Relaxed surfaces of Na2ZrTeO6 (R3)

Miller indices refer to the conventional cell with roughly a = 5.4 Å, c = 15.9 Å. A slab's termination, or an adsorbate's site, needn't be the most stable one. Unless it was free, the lattice is the bulk crystal's, which may come from another functional.

A (0001) slab (6 Na, 18 O, 3 Te and 3 Zr atoms), relaxed in r2SCAN with the first 12 atoms held:
30
Lattice="5.4234 0 0 -2.7117 4.6968 0 0 0 29.6567" pbc="T T F"
Na 0 0 11.806
Na 0 3.131 12.676
O 1.544 0.094 13.799
O 4.57 1.29 13.799
O 2.021 3.312 13.799
Zr 2.712 1.566 14.648
Te 0 0 15.001
O 3.813 0.275 16.004
O 1.043 1.258 16.004
O 3.279 3.164 16.004
Na 0 3.131 16.981
Na 2.712 1.566 17.851
Na 0 0 7.711
O 2.058 0.143 8.514
O 4.271 1.71 8.514
O 1.807 2.843 8.514
Zr 0 3.131 9.48
Te 2.712 1.566 9.673
O 3.321 0.066 10.719
O 1.109 1.788 10.719
O 3.706 2.843 10.719
O -0.667 1.718 18.943
O 1.557 3.26 18.943
O -0.89 4.415 18.943
Zr 0 0 19.94
Te 0 3.131 20.107
O 0.606 1.643 21.148
O -1.592 3.35 21.148
O 0.986 4.401 21.148
Na 2.712 1.566 21.911
